Relaxed structures from a DFT study of an adlayer of NiCp on Ni-terminated δ-Ni2Si(100) (axes b < a < c)

They can include metastable forms and reference structures, such as a clean host or a free molecule. Learned potentials proposed many of the starting structures, and made any amorphous part.

A slab (C15H15Ni51Si24), relaxed in rev-vdW-DF2 with the first 32 atoms held:
105
Lattice="10.2355 0 0 -0.551 10.2207 0 0 0 25" pbc="T T F"
Ni 0.311 1.679 6
Ni 7.85 4.234 6
Ni 5.154 6.789 6
Ni 2.457 9.344 6
Ni 4.737 0.949 6.646
Ni 2.041 3.504 6.646
Ni 9.58 6.059 6.646
Ni 6.883 8.614 6.646
Si 9.008 0.055 6.872
Si 6.311 2.61 6.872
Si 3.615 5.165 6.872
Si 0.918 7.72 6.872
Si 2.542 1.332 7.232
Si -0.155 3.887 7.232
Si 7.384 6.443 7.232
Si 4.687 8.998 7.232
Ni 8.507 2.226 7.459
Ni 5.81 4.782 7.459
Ni 3.114 7.337 7.459
Ni 0.417 9.892 7.459
Ni 6.777 0.401 8.104
Ni 4.081 2.956 8.104
Ni 1.384 5.511 8.104
Ni 8.923 8.067 8.104
Ni 0.762 2.154 8.508
Ni 8.3 4.709 8.508
Ni 5.604 7.264 8.508
Ni 2.907 9.819 8.508
Ni 9.268 0.329 9.154
Ni 6.571 2.884 9.154
Ni 3.874 5.439 9.154
Ni 1.178 7.994 9.154
Si 5.002 1.227 9.339
Si 2.297 3.772 9.274
Si 9.819 6.323 9.312
Si 7.145 8.884 9.34
Si 8.725 2.461 9.806
Si 6.046 5.019 9.788
Si 3.348 7.591 9.759
Si 0.66 10.141 9.769
Ni 2.789 1.594 9.904
Ni 0.071 4.13 9.905
Ni 4.942 9.263 9.9
Ni 7.618 6.684 9.96
Ni 7.184 0.857 10.608
Ni 4.538 3.381 10.603
Ni 1.807 5.947 10.551
Ni 9.333 8.546 10.563
Ni 0.342 1.661 11.022
Ni 5.149 6.834 10.982
Ni 2.53 9.411 11.027
Ni 7.886 4.272 11.073
Ni 2.039 3.534 11.476
Ni 4.758 0.976 11.593
Ni 9.575 6.037 11.562
Ni 6.908 8.606 11.577
Si 0.899 7.693 11.815
Si 3.585 5.147 12.102
Si 8.973 0.002 12.244
Si 2.587 1.337 12.211
Si -0.175 3.914 12.219
Si 4.676 9.04 12.186
Ni 8.52 2.204 12.299
Si 6.275 2.572 12.287
Ni 5.804 4.813 12.279
Si 7.393 6.46 12.331
Ni 3.086 7.345 12.322
Ni 0.45 9.896 12.364
Ni 6.789 0.348 13.038
Ni 4.033 2.99 13.01
Ni 1.454 5.456 13.019
Ni 8.974 8.038 12.973
Ni 0.835 2.232 13.371
Ni 5.479 7.327 13.398
Ni 1.076 7.93 13.99
H 3.642 9.076 14.569
C 3.502 3.957 14.792
C 2.162 4.578 14.771
C 4.701 8.92 14.779
H 8.426 7.985 14.936
H 0.169 0.059 15.008
C 3.359 2.561 14.986
H 4.405 4.526 15.018
C 5.65 10.026 14.983
H 5.859 0.845 15.054
C 1.923 2.268 15.147
C 1.216 3.491 15.052
C 9.515 8.064 15.101
H 2.062 5.511 15.323
C 0.008 9.298 15.264
H 4.137 1.89 15.354
H 0.205 3.659 15.429
C 5.229 7.758 15.428
C 0.121 7.014 15.617
H 1.559 1.392 15.678
H -0.161 5.966 15.682
H 4.645 6.868 15.679
C 6.682 9.506 15.826
C 1.27 9.005 15.856
C 1.336 7.603 16.085
C 6.443 8.159 16.081
H 2.048 9.722 16.109
H 7.529 10.082 16.196
H 2.165 7.088 16.566
H 7.066 7.502 16.686

A slab (C15H15Ni51Si24), relaxed in rev-vdW-DF2 with the first 32 atoms held:
105
Lattice="10.2355 0 0 -0.551 10.2207 0 0 0 25" pbc="T T F"
Ni 0.311 1.679 6
Ni 7.85 4.234 6
Ni 5.154 6.789 6
Ni 2.457 9.344 6
Ni 4.737 0.949 6.646
Ni 2.041 3.504 6.646
Ni 9.58 6.059 6.646
Ni 6.883 8.614 6.646
Si 9.008 0.055 6.872
Si 6.311 2.61 6.872
Si 3.615 5.165 6.872
Si 0.918 7.72 6.872
Si 2.542 1.332 7.232
Si -0.155 3.887 7.232
Si 7.384 6.443 7.232
Si 4.687 8.998 7.232
Ni 8.507 2.226 7.459
Ni 5.81 4.782 7.459
Ni 3.114 7.337 7.459
Ni 0.417 9.892 7.459
Ni 6.777 0.401 8.104
Ni 4.081 2.956 8.104
Ni 1.384 5.511 8.104
Ni 8.923 8.067 8.104
Ni 0.762 2.154 8.508
Ni 8.3 4.709 8.508
Ni 5.604 7.264 8.508
Ni 2.907 9.819 8.508
Ni 9.268 0.329 9.154
Ni 6.571 2.884 9.154
Ni 3.874 5.439 9.154
Ni 1.178 7.994 9.154
Si 2.291 3.756 9.174
Si 7.127 8.884 9.221
Si 9.836 6.333 9.279
Si 5.005 1.224 9.42
Si 8.73 2.455 9.803
Si 6.026 5.015 9.796
Si 3.345 7.585 9.774
Si 0.649 10.137 9.787
Ni 2.789 1.579 9.914
Ni 0.077 4.135 9.855
Ni 7.615 6.683 9.854
Ni 4.92 9.252 9.929
Ni 7.144 0.883 10.604
Ni 4.565 3.33 10.633
Ni 1.767 6.005 10.575
Ni 9.37 8.487 10.575
Ni 2.506 9.389 11
Ni 0.366 1.704 11.108
Ni 7.824 4.208 11.085
Ni 5.149 6.833 11.114
Ni 2.073 3.566 11.341
Ni 6.923 8.629 11.395
Ni 9.525 6.001 11.5
Ni 4.719 0.937 11.722
Si 3.558 5.172 11.958
Si 9.984 3.877 12.126
Si 7.371 6.364 12.115
Si 0.773 7.574 12.14
Si 8.466 10.205 12.073
Si 2.527 1.33 12.225
Si 4.677 8.97 12.246
Ni 8.468 2.153 12.317
Ni 5.753 4.748 12.321
Ni 3.023 7.356 12.322
Ni 0.447 9.812 12.292
Si 6.228 2.518 12.393
Ni 6.855 0.203 13.001
Ni 1.36 5.395 12.967
Ni 8.822 8.007 12.977
Ni 3.869 3.074 13.063
Ni 1.159 2.701 13.414
Ni 6.11 7.673 13.491
Ni 2.82 9.754 13.564
H 0.831 8.023 14.778
C 1.957 5.39 14.935
H 4.209 5.583 14.937
C 8.403 8.655 14.882
C 3.323 4.951 14.977
C 8.567 7.241 14.969
C 1.643 8.69 15.039
C 3.368 3.552 15.095
C 1.129 4.218 15.086
H 9.498 6.7 15.13
H 3.461 7.372 15.059
C 6.972 8.936 15.068
H 9.16 9.404 15.099
C 1.988 3.075 15.208
C 3.023 8.352 15.172
H 1.108 0.399 15.27
H 1.629 6.372 15.255
C 7.269 6.659 15.269
H 6.628 9.943 15.329
C 1.495 10.075 15.301
H 4.269 3.015 15.402
H 0.085 4.241 15.396
H 7.097 5.604 15.477
C 6.332 7.701 15.471
C 3.719 9.543 15.528
C 3.334 0.374 15.613
H 1.69 2.196 15.774
H 4.769 9.641 15.763
H 3.575 1.375 15.934
H 5.365 7.587 15.953

A slab (C20H20Ni52Si24), relaxed in rev-vdW-DF2 with the first 32 atoms held:
116
Lattice="10.2355 0 0 -0.551 10.2207 0 0 0 25" pbc="T T F"
Ni 0.311 1.679 6
Ni 7.85 4.234 6
Ni 5.154 6.789 6
Ni 2.457 9.344 6
Ni 4.737 0.949 6.646
Ni 2.041 3.504 6.646
Ni 9.58 6.059 6.646
Ni 6.883 8.614 6.646
Si 9.008 0.055 6.872
Si 6.311 2.61 6.872
Si 3.615 5.165 6.872
Si 0.918 7.72 6.872
Si 2.542 1.332 7.232
Si -0.155 3.887 7.232
Si 7.384 6.443 7.232
Si 4.687 8.998 7.232
Ni 8.507 2.226 7.459
Ni 5.81 4.782 7.459
Ni 3.114 7.337 7.459
Ni 0.417 9.892 7.459
Ni 6.777 0.401 8.104
Ni 4.081 2.956 8.104
Ni 1.384 5.511 8.104
Ni 8.923 8.067 8.104
Ni 0.762 2.154 8.508
Ni 8.3 4.709 8.508
Ni 5.604 7.264 8.508
Ni 2.907 9.819 8.508
Ni 9.268 0.329 9.154
Ni 6.571 2.884 9.154
Ni 3.874 5.439 9.154
Ni 1.178 7.994 9.154
Si 2.299 3.77 9.293
Si 4.985 1.199 9.35
Si 9.847 6.344 9.351
Si 7.131 8.895 9.371
Si 8.742 2.49 9.774
Si 6.062 5.027 9.759
Si 3.348 7.574 9.775
Si 0.624 10.136 9.79
Ni 2.768 1.57 9.948
Ni 0.1 4.156 9.908
Ni 7.641 6.718 9.906
Ni 4.911 9.24 10.009
Ni 7.23 0.845 10.567
Ni 4.504 3.398 10.55
Ni 1.794 5.981 10.594
Ni 9.341 8.516 10.611
Ni 0.305 1.745 11.023
Ni 7.944 4.34 11.034
Ni 5.226 6.789 10.969
Ni 2.462 9.368 10.95
Ni 2.091 3.502 11.504
Ni 4.7 0.925 11.609
Ni 9.645 6.132 11.615
Ni 6.844 8.655 11.625
Si 6.28 2.581 11.838
Si 3.626 5.129 12.091
Si 8.929 0.042 12.219
Si -0.135 3.966 12.214
Si 7.451 6.457 12.197
Ni 3.179 7.317 12.23
Si 2.587 1.298 12.312
Ni 5.853 4.761 12.308
Ni 0.359 9.94 12.269
Ni 8.524 2.29 12.359
Si 0.935 7.739 12.386
Si 4.69 9.03 12.453
Ni 6.751 0.498 13.007
Ni 4.06 3.041 13.034
Ni 1.443 5.502 12.997
Ni 8.892 8.11 13.031
Ni 0.851 2.29 13.395
Ni 5.671 7.108 13.4
Ni 2.518 9.425 13.375
Ni 6.589 2.844 14.001
H 7.612 5.405 14.547
C 3.165 3.779 14.771
C 2.462 5.073 14.766
C 7.379 6.449 14.761
C 8.404 7.481 14.948
H 6.706 0.015 15.044
H 8.99 1.475 14.999
C 1.078 4.848 14.974
H 2.96 6.022 14.964
H 9.47 7.236 15.028
C 2.143 2.774 15.066
C 6.781 1.105 15.183
C 0.877 3.399 15.155
H 3.609 0.264 15.281
C 8.01 1.857 15.274
H 4.112 3.744 15.31
H 0.374 5.594 15.347
C 6.182 6.886 15.413
C 2.421 9.596 15.372
H 2.373 1.796 15.48
H 0.898 0.266 15.66
C 5.742 1.955 15.705
H 0.043 2.982 15.714
H 5.35 6.229 15.684
C 7.719 3.139 15.825
H 3.989 8.049 15.802
C 7.803 8.488 15.765
H 4.705 1.67 15.85
C 1.052 9.687 15.882
H 8.431 3.936 16.021
C 6.487 8.141 16.043
C 2.972 8.388 15.954
C 6.326 3.196 16.098
H 8.307 9.387 16.114
H 5.81 4.033 16.563
C 1.998 7.781 16.726
C 0.813 8.588 16.684
H 5.795 8.716 16.657
H -0.114 8.362 17.206
H 2.106 6.85 17.282

A slab (C20H20Ni52Si24), relaxed in rev-vdW-DF2 with the first 32 atoms held:
116
Lattice="10.2355 0 0 -0.551 10.2207 0 0 0 25" pbc="T T F"
Ni 0.311 1.679 6
Ni 7.85 4.234 6
Ni 5.154 6.789 6
Ni 2.457 9.344 6
Ni 4.737 0.949 6.646
Ni 2.041 3.504 6.646
Ni 9.58 6.059 6.646
Ni 6.883 8.614 6.646
Si 9.008 0.055 6.872
Si 6.311 2.61 6.872
Si 3.615 5.165 6.872
Si 0.918 7.72 6.872
Si 2.542 1.332 7.232
Si -0.155 3.887 7.232
Si 7.384 6.443 7.232
Si 4.687 8.998 7.232
Ni 8.507 2.226 7.459
Ni 5.81 4.782 7.459
Ni 3.114 7.337 7.459
Ni 0.417 9.892 7.459
Ni 6.777 0.401 8.104
Ni 4.081 2.956 8.104
Ni 1.384 5.511 8.104
Ni 8.923 8.067 8.104
Ni 0.762 2.154 8.508
Ni 8.3 4.709 8.508
Ni 5.604 7.264 8.508
Ni 2.907 9.819 8.508
Ni 9.268 0.329 9.154
Ni 6.571 2.884 9.154
Ni 3.874 5.439 9.154
Ni 1.178 7.994 9.154
Si 4.982 1.232 9.302
Si 2.283 3.773 9.301
Si 7.148 8.874 9.268
Si 9.846 6.331 9.381
Si 8.757 2.481 9.723
Si 6.064 5.024 9.78
Si 3.34 7.594 9.777
Ni 4.939 9.274 9.842
Si 0.645 10.147 9.779
Ni 2.767 1.579 9.938
Ni 7.642 6.687 9.908
Ni 0.064 4.14 9.97
Ni 4.523 3.386 10.549
Ni 7.244 0.887 10.605
Ni 1.757 5.983 10.585
Ni 9.38 8.525 10.597
Ni 5.204 6.832 11.03
Ni 0.252 1.676 11.05
Ni 7.89 4.138 11.075
Ni 2.43 9.399 11.08
Ni 4.736 0.964 11.53
Ni 1.989 3.465 11.498
Ni 6.904 8.606 11.505
Ni 9.528 6.033 11.651
Si 3.568 5.134 11.925
Si 8.932 0.027 12.056
Si 6.298 2.547 12.091
Si 4.736 8.948 12.062
Si 7.356 6.485 12.206
Ni 3.09 7.354 12.232
Si 0.844 7.657 12.178
Si 2.595 1.272 12.281
Si -0.209 3.927 12.343
Ni 5.784 4.755 12.251
Ni 0.418 9.916 12.423
Ni 8.536 2.202 12.615
Ni 3.979 3.01 12.93
Ni 6.709 0.368 12.964
Ni 1.475 5.48 12.985
Ni 8.899 8.114 13.01
Ni 0.829 2.207 13.438
Ni 7.974 4.726 13.604
Ni 3.414 9.877 13.625
Ni 9.515 0.259 14.21
H 5.238 5.307 14.622
H 5.301 7.87 14.567
H 6.117 2.727 14.727
C 3.3 3.69 14.716
C 2.7 5.037 14.713
H 6.762 0.242 14.823
H 3.289 5.943 14.846
C 6.224 4.961 14.914
H 9.233 7.467 14.876
C 4.73 8.721 14.933
C 5.163 10.098 14.912
C 2.198 2.787 15.05
C 6.669 3.612 15.017
C 1.317 4.937 14.98
H 1.056 9.162 15.085
C 1.006 3.519 15.188
C 9.156 8.53 15.167
H 4.224 3.581 15.295
H 0.706 5.768 15.331
H 2.36 1.772 15.39
C 7.291 5.795 15.363
C 0.052 9.383 15.418
C 4.669 0.65 15.516
C 8 3.614 15.5
H 7.238 6.869 15.469
C 3.434 8.675 15.506
H 4.71 1.71 15.736
H 8.58 2.713 15.661
H 0.125 3.16 15.704
C 8.384 4.968 15.732
H 2.837 7.782 15.678
H 7.013 8.778 15.805
C 8.023 9.168 15.768
C 3.081 9.998 15.898
C 0.161 0.3 16.151
H 9.304 5.307 16.192
C 8.988 0.169 16.348
H 2.751 0.053 16.465
H 0.773 1.11 16.535
H 8.346 0.855 16.898

A slab (C20H20Ni52Si24), relaxed in rev-vdW-DF2 with the first 32 atoms held:
116
Lattice="10.2355 0 0 -0.551 10.2207 0 0 0 25" pbc="T T F"
Ni 0.311 1.679 6
Ni 7.85 4.234 6
Ni 5.154 6.789 6
Ni 2.457 9.344 6
Ni 4.737 0.949 6.646
Ni 2.041 3.504 6.646
Ni 9.58 6.059 6.646
Ni 6.883 8.614 6.646
Si 9.008 0.055 6.872
Si 6.311 2.61 6.872
Si 3.615 5.165 6.872
Si 0.918 7.72 6.872
Si 2.542 1.332 7.232
Si -0.155 3.887 7.232
Si 7.384 6.443 7.232
Si 4.687 8.998 7.232
Ni 8.507 2.226 7.459
Ni 5.81 4.782 7.459
Ni 3.114 7.337 7.459
Ni 0.417 9.892 7.459
Ni 6.777 0.401 8.104
Ni 4.081 2.956 8.104
Ni 1.384 5.511 8.104
Ni 8.923 8.067 8.104
Ni 0.762 2.154 8.508
Ni 8.3 4.709 8.508
Ni 5.604 7.264 8.508
Ni 2.907 9.819 8.508
Ni 9.268 0.329 9.154
Ni 6.571 2.884 9.154
Ni 3.874 5.439 9.154
Ni 1.178 7.994 9.154
Si 4.992 1.205 9.322
Si 2.296 3.777 9.28
Si 9.834 6.325 9.301
Si 7.139 8.89 9.35
Si 8.751 2.477 9.775
Si 6.05 5.033 9.766
Si 3.347 7.597 9.771
Si 0.646 10.14 9.781
Ni 2.775 1.589 9.896
Ni 0.095 4.138 9.913
Ni 7.63 6.712 9.905
Ni 4.932 9.247 9.967
Ni 7.241 0.838 10.572
Ni 4.495 3.398 10.556
Ni 1.816 5.988 10.595
Ni 9.36 8.534 10.612
Ni 7.901 4.282 11.028
Ni 5.152 6.793 10.989
Ni 2.479 9.396 11.022
Ni 0.297 1.659 11.058
Ni 2.067 3.555 11.496
Ni 9.579 6.043 11.543
Ni 4.707 0.927 11.571
Ni 6.911 8.617 11.604
Si 6.286 2.571 11.836
Si 0.868 7.676 11.992
Si 3.598 5.174 12.13
Si 8.98 0.003 12.234
Si 2.55 1.356 12.185
Si -0.143 3.936 12.234
Si 7.424 6.432 12.197
Ni 5.815 4.74 12.308
Si 4.738 8.993 12.319
Ni 8.518 2.249 12.392
Ni 3.127 7.384 12.361
Ni 0.43 9.898 12.419
Ni 6.754 0.435 12.982
Ni 4.03 3.014 13.008
Ni 1.39 5.556 13.042
Ni 8.943 8.019 13.068
Ni 0.833 2.246 13.4
Ni 5.608 7.055 13.392
Ni 6.49 2.737 14.019
Ni 1.365 8.186 14.099
H 3.364 0.286 14.507
H 7.304 5.251 14.56
C 7.129 6.312 14.745
C 3.122 3.634 14.764
C 2.473 4.949 14.764
H 3.041 5.857 14.937
C 8.227 7.276 14.91
H 8.964 1.461 14.968
C 1.08 4.786 14.984
H 9.26 6.916 14.972
H 6.213 10.096 14.973
C 6.779 0.965 15.142
C 2.063 2.675 15.074
C 2.331 9.725 15.088
C 0.823 3.35 15.166
C 7.966 1.777 15.258
H 4.065 3.567 15.305
H 3.995 8.258 15.315
H 0.756 0.222 15.367
H 0.406 5.549 15.375
C 5.987 6.818 15.441
H 2.27 1.706 15.515
C 2.959 8.516 15.499
C 0.959 9.674 15.513
C 5.694 1.739 15.694
H -0.035 2.974 15.719
H 5.123 6.214 15.732
H 4.673 1.39 15.813
C 7.607 3.024 15.849
C 7.716 8.31 15.762
C 6.213 2.994 16.132
H 8.276 3.853 16.064
C 6.388 8.045 16.072
H 8.268 9.19 16.088
C 1.992 7.731 16.194
C 0.768 8.438 16.204
H 5.656 3.789 16.623
H 2.16 6.763 16.657
H -0.15 8.103 16.676
H 5.749 8.666 16.7

A slab (C20H20Ni52Si24), relaxed in rev-vdW-DF2 with the first 32 atoms held:
116
Lattice="10.2355 0 0 -0.551 10.2207 0 0 0 25" pbc="T T F"
Ni 0.311 1.679 6
Ni 7.85 4.234 6
Ni 5.154 6.789 6
Ni 2.457 9.344 6
Ni 4.737 0.949 6.646
Ni 2.041 3.504 6.646
Ni 9.58 6.059 6.646
Ni 6.883 8.614 6.646
Si 9.008 0.055 6.872
Si 6.311 2.61 6.872
Si 3.615 5.165 6.872
Si 0.918 7.72 6.872
Si 2.542 1.332 7.232
Si -0.155 3.887 7.232
Si 7.384 6.443 7.232
Si 4.687 8.998 7.232
Ni 8.507 2.226 7.459
Ni 5.81 4.782 7.459
Ni 3.114 7.337 7.459
Ni 0.417 9.892 7.459
Ni 6.777 0.401 8.104
Ni 4.081 2.956 8.104
Ni 1.384 5.511 8.104
Ni 8.923 8.067 8.104
Ni 0.762 2.154 8.508
Ni 8.3 4.709 8.508
Ni 5.604 7.264 8.508
Ni 2.907 9.819 8.508
Ni 9.268 0.329 9.154
Ni 6.571 2.884 9.154
Ni 3.874 5.439 9.154
Ni 1.178 7.994 9.154
Si 4.987 1.208 9.248
Si 2.284 3.767 9.281
Si 9.835 6.33 9.339
Si 7.131 8.871 9.301
Si 8.751 2.493 9.746
Si 6.063 5.039 9.756
Si 3.355 7.597 9.783
Si 0.662 10.146 9.78
Ni 2.783 1.583 9.896
Ni 0.077 4.146 9.926
Ni 7.63 6.688 9.943
Ni 4.925 9.25 9.919
Ni 7.201 0.893 10.556
Ni 4.543 3.401 10.554
Ni 1.806 5.979 10.551
Ni 9.363 8.515 10.552
Ni 0.3 1.711 11.056
Ni 7.817 4.186 11.085
Ni 5.193 6.791 11.052
Ni 2.434 9.325 11.151
Ni 4.735 0.958 11.453
Ni 2.011 3.463 11.518
Ni 6.843 8.586 11.545
Ni 9.55 6.007 11.589
Si 8.945 0.037 11.838
Si 3.594 5.095 11.834
Si 6.262 2.562 12.082
Si 0.857 7.65 12.075
Si 2.499 1.31 12.178
Si -0.152 3.853 12.237
Si 4.659 8.981 12.221
Si 7.364 6.42 12.257
Ni 3.121 7.292 12.377
Ni 0.362 9.889 12.389
Ni 8.491 2.187 12.486
Ni 5.782 4.769 12.455
Ni 6.708 0.387 12.93
Ni 4.051 2.91 12.928
Ni 1.405 5.467 12.938
Ni 8.894 8.049 12.919
Ni 3.9 0.119 13.636
Ni 8.352 4.713 13.611
Ni 8.985 0.058 14.037
Ni 3.728 5.299 14.017
H 9.174 7.449 14.729
H 4.286 2.953 14.819
H 0.896 5.854 14.827
H 2.698 7.874 14.789
H 6.41 1.239 14.945
C 4.239 1.853 14.936
H 8.084 2.136 14.919
H 5.972 3.873 15.006
C 8.953 8.489 15.026
C 5.364 0.966 15.075
C 8.112 3.201 15.125
C 1.963 5.768 15.083
H 0.748 9.427 15.056
C 7.013 4.106 15.181
C 2.892 6.871 15.152
C -0.299 9.498 15.322
C 3.077 1.145 15.383
H 2.066 1.542 15.4
H 0.067 3.516 15.449
C 9.299 3.931 15.419
C 7.525 5.391 15.514
H 6.754 8.435 15.455
C 7.696 8.967 15.535
H 6.938 6.294 15.641
C 4.328 9.959 15.604
C 2.595 4.649 15.725
C 8.933 5.277 15.681
C 4.068 6.418 15.817
C 2.929 10.076 15.81
H 2.16 3.665 15.864
H 4.929 9.094 15.855
C 9.843 0.342 16.012
H 9.597 6.066 16.019
H 4.947 7.014 16.041
C 8.463 0.013 16.146
C 3.882 5.053 16.174
H 2.301 9.327 16.282
H 0.076 1.247 16.391
H 7.712 0.615 16.652
H 4.589 4.434 16.721
